Relaxed point defects in BiTiNbO6 (P1)

Each is one defect in a periodic cell, named by the atoms that it adds and removes. Nearby atoms may have rearranged, and its site needn't be the most stable one. Unless it was free, the lattice is the bulk crystal's, which may come from another functional.

One O vacancy (Bi10Nb10O59Ti10, charge +2), loosely relaxed in r2SCAN:
89
Lattice="7.8906 2.5081 6.64 1.6886 -9.3767 -6.6454 8.9621 4.3693 -6.6834" pbc="T T T"
O 10.86 -3.637 -11.268
Bi 8.995 -3.913 -10.008
O 7.719 -6.464 -9.568
O 10.205 -5.613 -8.754
Ti 10.44 -0.692 -8.577
O 14.922 -2.403 -8.45
O 9.607 -2.436 -8.428
O 12.636 -4.095 -8.176
O 7.342 -4.046 -8.235
Nb 6.643 -5.803 -8.024
O 12.066 -1.008 -7.873
O 9.243 -0.197 -7.013
Bi 8.162 -2.462 -6.82
Bi 13.306 -2.51 -6.688
Bi 8.966 4.299 -6.705
O 6.342 -5.353 -6.098
O 7.34 1.203 -6.1
O 12.595 1.22 -6.126
O 8.929 -4.46 -5.626
O 3.725 -4.313 -5.556
O 9.864 2.397 -5.611
O 16.585 -2.97 -5.476
O 11.33 -2.927 -5.461
Ti 2.531 -6.456 -5.145
Ti 8.051 -6.29 -5.094
Ti 8.985 0.478 -5.054
Ti 14.271 0.507 -5.103
Nb 10.636 -4.539 -4.818
Nb 6.289 2.295 -4.814
Nb 11.574 2.296 -4.817
Nb 5.145 -4.999 -4.606
O 13.57 -1.093 -4.572
O 8.26 -1.092 -4.525
O 15.97 0.376 -4.377
O 4.31 -6.649 -4.325
O 5.4 0.366 -4.337
O 10.681 0.372 -4.326
O 13.277 1.483 -3.757
O 1.746 -5.382 -3.747
O 7.054 -5.307 -3.735
O 7.994 1.512 -3.739
Bi 11.726 -1.352 -3.334
Bi 6.416 -1.318 -3.255
Bi 12.804 5.363 -3.242
O 5.046 -3.984 -2.929
O 10.352 -3.99 -2.912
O 11.352 2.871 -2.905
O 16.646 2.862 -2.917
O 7.518 -3.117 -2.06
O 12.819 -3.114 -2.096
O 13.84 3.705 -2.081
O 2.239 -3.156 -2.035
Ti 11.985 -5.083 -1.882
Ti 12.971 1.747 -1.882
Ti 7.67 1.833 -1.887
Ti 6.738 -5.074 -1.832
O 6.912 0.109 -1.75
O 12.236 0.062 -1.723
O 4.653 -1.576 -1.52
O 9.901 -1.56 -1.514
O 16.19 5.26 -1.546
Nb 3.999 -3.326 -1.355
Nb 9.265 -3.318 -1.41
Nb 10.242 3.533 -1.397
Nb 15.574 3.485 -1.367
O 14.644 1.485 -1.176
O 9.309 1.558 -1.163
O 8.375 -5.339 -1.134
O 4.038 1.599 -1.068
O 5.581 -4.437 -0.365
O 10.854 -4.415 -0.359
O 11.849 2.387 -0.371
O 6.522 2.466 -0.363
Bi 10.537 0.051 -0.028
Bi 5.275 0.066 0.052
O 8.91 -3.117 0.541
O 9.939 3.734 0.53
O 12.469 4.905 1.028
O 6.156 -1.918 1.11
O 8.613 -0.435 1.237
O 3.356 -0.451 1.268
Ti 11.606 3.01 1.541
Nb 7.872 -2.036 1.863
O 5.521 1.498 2.036
O 10.87 1.421 2.082
O 8.009 2.876 2.312
O 10.629 4.022 2.899
Bi 9.047 1.158 3.323
O 9.563 2.599 4.905

One O vacancy (Bi10Nb10O59Ti10, charge +1, atomic moments summing to 0.9 μB), loosely relaxed in r2SCAN:
89
Lattice="7.8906 2.5081 6.64 1.6886 -9.3767 -6.6454 8.9621 4.3693 -6.6834" pbc="T T T"
O 10.882 -3.647 -11.265
Bi 8.983 -3.927 -9.998
O 7.742 -6.465 -9.579
O 10.207 -5.608 -8.755
Ti 10.432 -0.693 -8.565
O 14.914 -2.399 -8.455
O 9.605 -2.434 -8.408
O 7.372 -4.036 -8.251
O 12.634 -4.094 -8.173
Nb 6.629 -5.821 -8.008
O 12.06 -1.003 -7.854
O 9.241 -0.174 -7.014
O 14.549 -0.068 -7.032
Bi 8.131 -2.502 -6.824
Bi 13.309 -2.513 -6.684
Bi 8.961 4.317 -6.699
O 6.345 -5.377 -6.108
O 7.342 1.217 -6.106
O 12.601 1.225 -6.116
O 8.937 -4.46 -5.645
O 3.701 -4.294 -5.556
O 9.865 2.401 -5.612
O 16.584 -2.95 -5.462
O 11.344 -2.936 -5.447
Ti 2.561 -6.461 -5.13
Ti 8.03 -6.29 -5.108
Ti 8.986 0.478 -5.065
Ti 14.275 0.505 -5.099
Nb 10.632 -4.547 -4.815
Nb 6.288 2.301 -4.799
Nb 11.573 2.295 -4.817
Nb 5.161 -4.938 -4.614
O 13.57 -1.094 -4.567
O 8.263 -1.089 -4.518
O 4.331 -6.634 -4.365
O 15.969 0.379 -4.366
O 5.398 0.358 -4.337
O 10.683 0.37 -4.327
O 13.277 1.487 -3.755
O 1.738 -5.397 -3.73
O 7.07 -5.274 -3.735
O 8.001 1.509 -3.749
Bi 11.73 -1.361 -3.322
Bi 6.417 -1.329 -3.264
Bi 12.776 5.385 -3.268
O 5.054 -3.984 -2.888
O 10.339 -3.993 -2.917
O 11.351 2.882 -2.911
O 16.646 2.868 -2.916
O 12.798 -3.135 -2.099
O 13.835 3.72 -2.095
O 2.237 -3.156 -2.034
O 7.52 -3.103 -2.042
Ti 11.986 -5.082 -1.879
Ti 7.662 1.833 -1.897
Ti 12.974 1.756 -1.884
Ti 6.726 -5.07 -1.839
O 6.913 0.103 -1.757
O 12.239 0.068 -1.723
O 16.189 5.269 -1.557
O 4.664 -1.572 -1.51
O 9.911 -1.57 -1.514
Nb 3.995 -3.327 -1.35
Nb 9.267 -3.328 -1.398
Nb 10.239 3.53 -1.399
Nb 15.568 3.497 -1.368
O 14.641 1.5 -1.18
O 9.311 1.559 -1.178
O 8.367 -5.338 -1.137
O 4.033 1.551 -1.091
O 10.852 -4.442 -0.363
O 11.85 2.392 -0.377
O 6.544 2.456 -0.363
Bi 10.541 0.044 -0.023
Bi 5.281 0.057 0.039
O 8.922 -3.122 0.548
O 9.936 3.733 0.525
O 12.465 4.902 1.031
O 6.165 -1.923 1.113
O 8.613 -0.442 1.234
O 3.36 -0.451 1.27
Ti 11.608 3.01 1.541
Nb 7.883 -2.047 1.869
O 5.52 1.503 2.046
O 10.866 1.415 2.07
O 7.997 2.879 2.305
O 10.618 4.001 2.891
Bi 9.038 1.165 3.323
O 9.545 2.594 4.901

One Ti vacancy (Bi10Nb10O60Ti9, charge -4), loosely relaxed in r2SCAN:
89
Lattice="7.8906 2.5081 6.64 1.6886 -9.3767 -6.6454 8.9621 4.3693 -6.6834" pbc="T T T"
O 10.912 -3.51 -11.255
Bi 9.112 -3.808 -10.014
O 7.739 -6.488 -9.579
O 10.204 -5.653 -8.758
Ti 10.423 -0.682 -8.582
O 9.637 -2.382 -8.449
O 14.988 -2.711 -8.304
O 12.528 -4.085 -8.163
O 7.334 -4.085 -8.135
Nb 6.681 -5.847 -8.009
O 12.107 -1.037 -7.991
O 9.265 -0.102 -7.015
O 14.38 -0.108 -6.902
Bi 13.523 -2.42 -6.843
Bi 8.03 -2.505 -6.634
O 6.279 -5.744 -6.141
O 7.3 1.235 -6.128
O 12.497 1.172 -6.061
O 3.65 -4.502 -5.604
O 8.848 -4.506 -5.602
O 9.822 2.378 -5.553
O 6.126 -3.02 -5.469
O 16.616 -2.918 -5.451
O 11.152 -2.902 -5.366
Ti 2.795 -6.299 -5.135
Ti 8.979 0.497 -5.086
Ti 14.221 0.461 -5.083
Ti 7.957 -6.362 -5.021
Nb 10.576 -4.55 -4.794
Nb 6.295 2.337 -4.824
Nb 11.556 2.308 -4.814
Nb 5.408 -4.593 -4.686
O 8.161 -1.077 -4.592
O 13.604 -1.09 -4.422
O 5.376 0.438 -4.364
O 15.978 0.39 -4.37
O 10.617 0.33 -4.277
O 4.397 -6.458 -4.226
O 6.982 -5.395 -3.811
O 1.74 -5.303 -3.766
O 12.3 -5.304 -3.772
O 7.986 1.508 -3.767
O 13.257 1.54 -3.736
Bi 6.313 -1.37 -3.331
Bi 11.646 -1.431 -3.271
Bi 12.728 5.516 -3.272
O 4.896 -3.7 -3.052
O 10.333 -4.002 -2.886
O 11.322 2.877 -2.899
O 16.637 2.877 -2.937
O 7.555 -2.827 -2.186
O 12.84 -3.138 -2.099
O 13.853 3.702 -2.125
Ti 11.995 -5.054 -1.864
O 2.25 -3.137 -1.934
Ti 7.69 1.765 -1.881
Ti 12.981 1.776 -1.87
O 6.894 0.083 -1.777
O 12.23 0.081 -1.733
O 10.067 -1.684 -1.501
O 16.232 5.279 -1.528
Nb 9.033 -3.532 -1.43
O 4.655 -1.61 -1.39
Nb 10.234 3.53 -1.382
Nb 15.571 3.527 -1.396
Nb 4.057 -3.415 -1.32
O 4.091 1.484 -1.231
O 9.341 1.488 -1.185
O 8.492 -5.299 -1.11
O 14.638 1.499 -1.146
O 6.582 2.402 -0.396
O 11.874 2.462 -0.373
O 11.012 -4.494 -0.286
Bi 10.593 -0.181 -0.072
Bi 9.598 -6.776 -0.025
Bi 5.304 0.009 0.015
O 8.949 -3.073 0.509
O 9.887 3.719 0.542
O 12.479 4.969 1.023
O 6.162 -1.93 1.102
O 3.297 -0.493 1.143
O 8.599 -0.422 1.226
Ti 11.583 3.042 1.543
Nb 7.904 -2.067 1.826
O 5.579 1.367 2.106
O 10.909 1.471 2.165
O 7.988 2.841 2.347
Bi 9.052 1.148 3.335
O 9.545 2.619 4.871

One Nb vacancy (Bi10Nb9O60Ti10, charge -5), loosely relaxed in r2SCAN:
89
Lattice="7.8906 2.5081 6.64 1.6886 -9.3767 -6.6454 8.9621 4.3693 -6.6834" pbc="T T T"
O 10.857 -3.536 -11.227
Bi 9.054 -3.876 -10.04
Bi 14.38 -3.736 -9.931
O 7.737 -6.511 -9.559
O 10.226 -5.618 -8.776
Ti 10.354 -0.729 -8.61
O 9.621 -2.426 -8.456
O 14.808 -2.339 -8.405
O 12.594 -4.066 -8.197
O 7.325 -4.13 -8.11
Nb 6.635 -5.906 -8.011
O 12.008 -0.964 -7.854
O 14.502 -0.08 -7.053
O 9.266 -0.107 -7.021
O 3.201 -7.257 -6.808
Bi 1.793 -9.302 -6.662
Bi 13.316 -2.404 -6.695
Bi 8.022 -2.566 -6.636
O 6.319 -5.7 -6.088
O 7.329 1.198 -6.119
O 12.576 1.183 -6.106
O 3.63 -4.513 -5.71
O 9.868 2.355 -5.555
O 8.836 -4.462 -5.537
O 11.22 -2.924 -5.469
O 6.101 -3.009 -5.409
O 16.675 -2.98 -5.369
Ti 2.678 -6.36 -5.243
Ti 7.999 -6.327 -5.056
Ti 9.017 0.48 -5.11
Ti 14.272 0.477 -5.112
Nb 5.282 -4.6 -4.782
Nb 6.304 2.266 -4.828
Nb 11.591 2.276 -4.783
Nb 10.606 -4.51 -4.707
O 8.338 -1.149 -4.569
O 13.688 -1.12 -4.626
O 5.388 0.39 -4.35
O 15.997 0.396 -4.382
O 4.363 -6.465 -4.299
O 10.675 0.334 -4.32
O 12.367 -5.299 -3.782
O 13.309 1.515 -3.758
O 6.975 -5.394 -3.727
O 1.768 -5.296 -3.749
O 8.006 1.442 -3.735
Bi 6.596 -1.483 -3.191
Bi 11.386 -1.468 -3.105
O 4.884 -3.932 -2.984
O 16.617 2.838 -2.955
O 10.467 -3.972 -2.902
O 11.324 2.84 -2.893
O 7.359 -3.158 -2.109
O 13.836 3.731 -2.106
O 2.209 -3.087 -2.012
O 12.775 -3.08 -1.954
Ti 11.886 -5.017 -1.875
Ti 7.687 1.791 -1.877
Ti 12.985 1.761 -1.866
Ti 6.892 -4.871 -1.816
O 9.847 -1.234 -1.716
O 6.957 0.089 -1.67
O 12.285 0.072 -1.74
O 4.629 -1.579 -1.466
O 16.232 5.255 -1.515
Nb 3.957 -3.34 -1.365
Nb 15.572 3.5 -1.437
Nb 10.251 3.557 -1.353
O 4.077 1.522 -1.249
O 8.306 -5.567 -1.056
O 14.639 1.5 -1.143
O 9.322 1.587 -1.128
O 6.582 2.421 -0.359
O 11.874 2.443 -0.38
Bi 10.505 -0.084 -0.123
Bi 5.289 0.008 0.013
O 9.021 -3.087 0.488
O 9.931 3.758 0.539
O 6.208 -1.938 1.002
O 12.514 4.97 0.988
O 3.313 -0.5 1.196
O 8.618 -0.382 1.236
Ti 11.604 3.007 1.577
Nb 7.993 -2.126 1.693
O 5.595 1.424 2.105
O 10.861 1.468 2.191
O 8.012 2.869 2.289
Bi 8.994 1.121 3.284
O 9.5 2.621 4.807

One Nb vacancy (Bi10Nb9O60Ti10, charge -4, atomic moments summing to 0.9 μB), loosely relaxed in r2SCAN:
89
Lattice="7.8906 2.5081 6.64 1.6886 -9.3767 -6.6454 8.9621 4.3693 -6.6834" pbc="T T T"
O 10.847 -3.54 -11.24
Bi 9.058 -3.865 -10.021
Bi 14.389 -3.72 -9.923
O 7.734 -6.504 -9.56
O 10.233 -5.619 -8.76
Ti 10.36 -0.726 -8.601
O 9.617 -2.421 -8.438
O 14.827 -2.327 -8.385
O 12.618 -4.089 -8.209
O 7.315 -4.116 -8.11
Nb 6.63 -5.896 -8.02
O 12.014 -0.96 -7.825
O 9.266 -0.1 -7.017
O 3.18 -7.268 -6.807
Bi 1.78 -9.282 -6.676
Bi 8.011 -2.558 -6.628
Bi 13.29 -2.42 -6.65
O 6.332 -5.655 -6.093
O 7.329 1.216 -6.129
O 12.595 1.231 -6.125
O 3.641 -4.508 -5.711
O 9.873 2.38 -5.559
O 8.843 -4.462 -5.529
O 11.251 -2.952 -5.465
O 16.629 -2.966 -5.39
O 6.102 -2.955 -5.304
Ti 2.672 -6.36 -5.238
Ti 8.011 -6.335 -5.074
Ti 9.031 0.518 -5.135
Ti 14.282 0.489 -5.122
Nb 5.283 -4.601 -4.778
Nb 6.325 2.278 -4.825
Nb 11.599 2.286 -4.776
Nb 10.611 -4.531 -4.701
O 13.692 -1.128 -4.692
O 8.281 -1.104 -4.569
O 15.994 0.396 -4.372
O 4.361 -6.461 -4.297
O 5.427 0.301 -4.327
O 10.672 0.336 -4.346
O 13.299 1.488 -3.758
O 6.972 -5.427 -3.729
O 1.765 -5.308 -3.743
O 8.013 1.466 -3.742
Bi 6.577 -1.412 -3.234
Bi 11.386 -1.479 -3.111
O 4.923 -3.982 -2.952
O 10.47 -3.985 -2.899
O 11.326 2.815 -2.881
O 16.624 2.837 -2.945
O 7.378 -3.115 -2.196
O 13.827 3.718 -2.119
O 2.216 -3.098 -2.024
O 12.77 -3.087 -1.965
Ti 11.89 -5.027 -1.864
Ti 12.978 1.742 -1.863
Ti 7.695 1.827 -1.883
Ti 6.842 -4.91 -1.841
O 9.839 -1.242 -1.72
O 6.939 0.102 -1.71
O 12.274 0.055 -1.724
O 4.669 -1.582 -1.541
O 16.209 5.265 -1.538
Nb 3.963 -3.339 -1.372
Nb 15.559 3.502 -1.445
Nb 10.265 3.548 -1.34
O 4.074 1.534 -1.22
O 8.301 -5.484 -1.091
O 14.636 1.499 -1.138
O 9.314 1.58 -1.13
O 5.563 -4.414 -0.383
O 6.58 2.425 -0.369
O 11.875 2.421 -0.365
Bi 10.49 -0.085 -0.11
Bi 5.282 0.002 0.017
O 9.02 -3.072 0.49
O 9.95 3.731 0.554
O 6.204 -1.942 1.006
O 12.508 4.905 1.042
O 3.327 -0.482 1.226
O 8.596 -0.378 1.243
Ti 11.598 2.964 1.593
Nb 7.987 -2.122 1.704
O 5.594 1.414 2.056
O 10.869 1.434 2.2
O 8.016 2.86 2.29
O 10.677 4.031 2.883
Bi 8.984 1.105 3.298
O 9.495 2.608 4.828

One Bi vacancy (Bi9Nb10O60Ti10, charge -3), loosely relaxed in r2SCAN:
89
Lattice="7.8906 2.5081 6.64 1.6886 -9.3767 -6.6454 8.9621 4.3693 -6.6834" pbc="T T T"
O 10.929 -3.577 -11.217
Bi 9.088 -3.869 -9.956
O 7.751 -6.579 -9.519
O 10.232 -5.604 -8.774
Ti 10.381 -0.73 -8.541
O 9.643 -2.428 -8.414
O 14.9 -2.4 -8.421
O 7.317 -4.115 -8.213
O 12.613 -4.069 -8.154
Nb 6.658 -5.847 -8.009
O 12.015 -0.975 -7.796
O 9.285 -0.041 -7.09
O 14.536 -0.081 -7.022
Bi 13.307 -2.501 -6.687
Bi 8.949 4.349 -6.623
Bi 7.949 -2.46 -6.541
O 6.289 -5.652 -6.094
O 7.321 1.134 -6.093
O 12.585 1.227 -6.122
O 8.857 -4.414 -5.561
O 9.868 2.402 -5.621
O 3.567 -4.451 -5.535
O 5.99 -2.969 -5.528
O 16.638 -3.057 -5.414
O 11.34 -2.941 -5.436
Ti 2.727 -6.363 -5.096
Ti 7.989 -6.355 -5.094
Ti 8.998 0.41 -5.065
Ti 14.263 0.517 -5.109
Nb 5.31 -4.507 -4.778
Nb 10.598 -4.541 -4.809
Nb 6.286 2.171 -4.753
Nb 11.577 2.32 -4.827
O 8.593 -1.259 -4.742
O 13.526 -1.059 -4.55
O 4.404 -6.52 -4.351
O 15.952 0.373 -4.36
O 5.347 0.384 -4.349
O 10.704 0.411 -4.28
O 12.283 -5.34 -3.757
O 13.315 1.552 -3.771
O 1.713 -5.364 -3.75
O 7.005 -5.327 -3.75
O 8.014 1.403 -3.724
Bi 12.713 5.517 -3.355
Bi 11.655 -1.337 -3.326
O 16.592 2.89 -2.954
O 5.017 -4.063 -2.876
O 10.322 -3.994 -2.905
O 11.342 2.885 -2.905
O 2.265 -3.14 -2.136
O 12.811 -3.132 -2.078
O 13.818 3.754 -2.097
O 7.499 -3.183 -2.045
Ti 6.709 -5.052 -1.868
Ti 11.979 -5.079 -1.874
Ti 7.663 1.682 -1.856
Ti 12.981 1.809 -1.891
O 12.228 0.105 -1.774
O 9.927 -1.569 -1.495
O 4.517 -1.545 -1.458
O 7.005 0.105 -1.502
O 16.158 5.304 -1.483
Nb 3.982 -3.305 -1.394
Nb 9.204 -3.325 -1.4
Nb 10.236 3.535 -1.394
Nb 15.551 3.529 -1.381
O 4.059 1.506 -1.192
O 14.625 1.541 -1.173
O 8.354 -5.378 -1.14
O 9.377 1.55 -1.146
O 10.874 -4.449 -0.353
O 11.871 2.426 -0.369
O 6.572 2.496 -0.33
Bi 5.343 -0.038 -0.112
Bi 10.593 0.04 -0.015
O 8.912 -3.154 0.54
O 9.897 3.764 0.517
O 6.198 -1.957 1.042
O 12.469 4.946 1.047
O 8.647 -0.454 1.218
O 3.273 -0.399 1.299
Ti 11.633 3.025 1.56
Nb 7.913 -2.061 1.844
O 10.762 1.443 2.046
O 5.61 1.449 2.161
O 7.997 2.897 2.295
Bi 9.012 1.175 3.31
O 9.524 2.6 4.889

One interstitial O atom (Bi10Nb10O61Ti10, charge -2), loosely relaxed in r2SCAN:
91
Lattice="7.8906 2.5081 6.64 1.6886 -9.3767 -6.6454 8.9621 4.3693 -6.6834" pbc="T T T"
O 10.875 -3.585 -11.263
Bi 9.058 -3.865 -9.994
O 7.693 -6.471 -9.577
O 10.192 -5.638 -8.734
Ti 10.344 -0.724 -8.58
O 14.97 -2.422 -8.452
O 9.574 -2.416 -8.424
O 7.215 -4.094 -8.162
O 12.607 -4.084 -8.242
Nb 6.564 -5.879 -8.055
O 11.974 -0.981 -7.824
O 9.24 -0.054 -7.059
Bi 7.933 -2.525 -6.673
Bi 18.501 -2.483 -6.668
Bi 13.246 -2.508 -6.625
O 7.282 1.293 -6.17
O 6.3 -5.659 -6.118
O 12.55 1.181 -6.115
O 8.891 -4.474 -5.621
O 9.849 2.443 -5.572
O 3.579 -4.452 -5.532
O 6.007 -2.974 -5.436
O 11.501 -2.965 -5.369
O 16.61 -2.93 -5.445
Ti 8.941 0.544 -5.154
Ti 2.699 -6.369 -5.14
Ti 8.031 -6.355 -5.136
Ti 14.271 0.465 -5.123
Nb 5.318 -4.595 -4.779
Nb 6.281 2.317 -4.82
Nb 11.569 2.287 -4.779
O 13.699 -1.18 -4.691
O 8.062 -0.984 -4.686
Nb 10.496 -4.447 -4.585
O 10.586 0.334 -4.358
O 15.974 0.37 -4.373
O 4.372 -6.515 -4.34
O 5.357 0.41 -4.345
O 1.69 -5.393 -3.772
O 7.039 -5.352 -3.758
O 7.972 1.541 -3.777
O 12.284 -5.326 -3.723
O 13.234 1.393 -3.747
O 9.872 -2.786 -3.545
Bi 11.633 -1.384 -3.334
Bi 6.358 -1.33 -3.338
Bi 12.708 5.528 -3.343
O 16.609 2.871 -2.967
O 5.046 -4.007 -2.89
O 11.318 2.831 -2.89
O 10.14 -4.898 -2.631
O 13.81 3.744 -2.175
O 2.247 -3.161 -2.15
O 12.72 -3.21 -2.088
O 7.534 -3.113 -2.083
Ti 7.699 1.812 -1.888
Ti 12.927 1.784 -1.866
Ti 11.962 -5.298 -1.818
Ti 6.682 -5.076 -1.85
O 6.926 0.093 -1.781
Nb 9.325 -3.393 -1.613
O 1.865 -0.162 -1.631
O 12.213 0.14 -1.605
O 16.171 5.312 -1.563
O 4.612 -1.595 -1.462
Nb 15.531 3.532 -1.462
Nb 3.947 -3.35 -1.357
O 10.109 -1.597 -1.439
Nb 10.221 3.568 -1.311
O 9.334 1.514 -1.171
O 14.611 1.555 -1.16
O 4.104 1.482 -1.127
O 8.253 -5.279 -0.977
O 5.54 -4.438 -0.386
O 6.556 2.414 -0.402
O 10.911 -4.51 -0.321
O 11.833 2.502 -0.345
Bi 5.352 -0.001 0.01
Bi 10.601 -0.032 0.005
O 8.974 -3.056 0.433
O 9.882 3.85 0.553
O 6.185 -1.99 1.04
O 12.455 4.959 1.042
O 3.387 -0.5 1.278
O 8.579 -0.401 1.263
Ti 11.533 3.067 1.555
Nb 7.936 -2.102 1.76
O 5.583 1.434 2.065
O 10.867 1.467 2.137
O 8.039 2.819 2.167
Bi 9.014 1.112 3.303

One interstitial O atom (Bi10Nb10O61Ti10, charge -1, atomic moments summing to 0.9 μB), loosely relaxed in r2SCAN:
91
Lattice="7.8906 2.5081 6.64 1.6886 -9.3767 -6.6454 8.9621 4.3693 -6.6834" pbc="T T T"
O 10.888 -3.592 -11.277
Bi 9.086 -3.869 -9.987
O 7.699 -6.472 -9.575
O 10.198 -5.636 -8.739
Ti 10.348 -0.733 -8.574
O 9.584 -2.425 -8.413
O 14.951 -2.409 -8.438
O 7.219 -4.085 -8.179
O 12.615 -4.073 -8.234
Nb 6.563 -5.862 -8.067
O 11.982 -0.986 -7.814
O 9.237 -0.07 -7.056
O 14.5 -0.067 -7.044
Bi 7.928 -2.524 -6.672
Bi 18.488 -2.487 -6.661
Bi 13.253 -2.514 -6.635
O 7.296 1.273 -6.157
O 6.305 -5.637 -6.13
O 12.553 1.221 -6.124
O 8.904 -4.462 -5.614
O 9.842 2.425 -5.561
O 3.576 -4.444 -5.515
O 6.003 -2.965 -5.432
O 16.608 -2.939 -5.436
O 11.537 -2.944 -5.308
Ti 2.706 -6.369 -5.14
Ti 8.026 -6.356 -5.143
Ti 8.943 0.518 -5.142
Ti 14.264 0.508 -5.129
Nb 5.321 -4.588 -4.776
Nb 6.289 2.302 -4.814
Nb 11.562 2.304 -4.785
O 13.544 -1.129 -4.654
O 8.092 -1.01 -4.668
Nb 10.508 -4.472 -4.592
O 4.38 -6.519 -4.352
O 10.619 0.307 -4.364
O 15.954 0.347 -4.395
O 5.359 0.396 -4.336
O 1.681 -5.413 -3.77
O 7.038 -5.363 -3.753
O 7.979 1.52 -3.766
O 12.282 -5.352 -3.721
O 13.257 1.429 -3.749
O 9.913 -2.794 -3.525
Bi 11.63 -1.396 -3.35
Bi 6.365 -1.341 -3.32
Bi 12.712 5.533 -3.344
O 16.606 2.856 -2.965
O 5.058 -4.006 -2.881
O 11.315 2.839 -2.891
O 10.112 -4.908 -2.648
O 2.245 -3.172 -2.156
O 13.807 3.731 -2.165
O 12.719 -3.161 -2.145
O 7.545 -3.119 -2.08
Ti 7.697 1.807 -1.879
Ti 12.934 1.81 -1.877
Ti 11.948 -5.307 -1.824
Ti 6.681 -5.068 -1.845
O 6.926 0.093 -1.763
O 12.176 0.123 -1.696
Nb 9.332 -3.4 -1.593
O 1.865 -0.163 -1.633
O 16.163 5.303 -1.565
O 4.612 -1.592 -1.483
Nb 15.537 3.527 -1.454
Nb 3.942 -3.348 -1.362
O 10.133 -1.605 -1.438
Nb 10.223 3.57 -1.318
O 14.594 1.544 -1.154
O 4.085 1.519 -1.13
O 9.329 1.523 -1.142
O 8.248 -5.279 -0.962
O 6.543 2.424 -0.41
O 11.837 2.482 -0.355
O 10.9 -4.496 -0.34
Bi 5.325 0.012 0.005
Bi 10.6 -0.034 0.008
O 8.973 -3.049 0.435
O 9.903 3.881 0.549
O 12.465 4.947 1.043
O 6.179 -1.98 1.054
O 3.363 -0.476 1.283
O 8.614 -0.412 1.268
Ti 11.548 3.061 1.552
Nb 7.94 -2.104 1.769
O 5.584 1.431 2.051
O 10.858 1.452 2.098
O 8.044 2.81 2.139
Bi 9.015 1.112 3.289

One interstitial Ti atom (Bi10Nb10O60Ti11, charge +4), loosely relaxed in r2SCAN:
91
Lattice="7.8906 2.5081 6.64 1.6886 -9.3767 -6.6454 8.9621 4.3693 -6.6834" pbc="T T T"
Bi 10.769 -4.95 -13.108
O 11.022 -3.658 -11.215
Bi 14.14 -3.927 -10.033
Bi 9.102 -3.857 -9.927
O 7.743 -6.487 -9.57
O 10.186 -5.65 -8.71
O 15.197 -2.45 -8.58
Ti 10.363 -0.746 -8.512
O 9.631 -2.433 -8.35
O 7.306 -4.082 -8.176
Nb 6.603 -5.839 -8.11
O 12.585 -4.107 -8.12
O 12.021 -0.944 -7.773
O 9.231 -0.103 -7.026
O 14.532 -0.082 -7.045
Bi 7.968 -2.499 -6.677
Bi 13.264 -2.497 -6.605
O 7.382 1.392 -6.207
O 6.303 -5.642 -6.132
O 12.611 1.282 -6.116
O 3.559 -4.484 -5.591
O 8.938 -4.545 -5.638
O 9.862 2.479 -5.606
O 5.989 -2.947 -5.463
O 11.399 -3.025 -5.422
O 16.6 -2.869 -5.432
Ti 7.992 -6.217 -5.317
Ti 8.991 0.526 -5.138
Ti 14.286 0.529 -5.067
Ti 2.706 -6.35 -5.044
Nb 10.655 -4.598 -4.759
Nb 5.287 -4.539 -4.813
Nb 11.582 2.318 -4.793
Nb 6.31 2.368 -4.832
O 13.503 -1.094 -4.65
O 8.225 -1.047 -4.601
O 5.483 0.391 -4.424
O 10.664 0.406 -4.38
O 4.398 -6.475 -4.302
O 15.94 0.372 -4.304
O 9.427 -6.476 -3.993
O 7.038 -5.246 -3.77
O 7.985 1.527 -3.793
O 13.276 1.495 -3.757
O 1.712 -5.421 -3.717
Bi 6.403 -1.31 -3.376
Bi 11.69 -1.329 -3.356
O 5.044 -3.958 -2.885
O 10.381 -3.999 -2.897
O 11.325 2.868 -2.889
O 16.638 2.862 -2.917
Ti 8.019 -6.993 -2.673
O 12.799 -3.13 -2.171
O 13.793 3.733 -2.152
O 2.223 -3.131 -2.095
O 7.526 -3.119 -1.976
Ti 6.601 -4.812 -1.892
Ti 7.711 1.77 -1.931
Ti 12.933 1.783 -1.89
Ti 11.979 -5.155 -1.842
O 6.869 0.108 -1.758
O 12.235 0.082 -1.758
O 1.752 0.012 -1.601
O 8.387 -5.484 -1.454
O 4.577 -1.55 -1.487
O 9.931 -1.6 -1.512
Nb 9.319 -3.339 -1.355
Nb 15.479 3.429 -1.437
Nb 10.212 3.508 -1.352
Nb 3.928 -3.326 -1.332
O 4.084 1.546 -1.164
O 9.353 1.484 -1.219
O 14.638 1.561 -1.17
O 10.831 -4.495 -0.353
O 6.593 2.409 -0.353
O 11.863 2.418 -0.369
Bi 5.302 -0.039 -0.063
Bi 10.617 -0.002 -0.023
O 8.897 -3.216 0.555
O 9.854 3.587 0.589
O 6.207 -1.969 1.05
O 12.433 4.943 1.103
O 8.692 -0.456 1.296
O 3.324 -0.39 1.324
Ti 11.666 2.99 1.521
Nb 7.916 -2.063 1.854
O 11.112 1.324 2.084
O 5.568 1.597 2.379
O 10.546 3.853 2.91
Bi 9.33 1.118 3.34
O 7.135 1.022 4.907
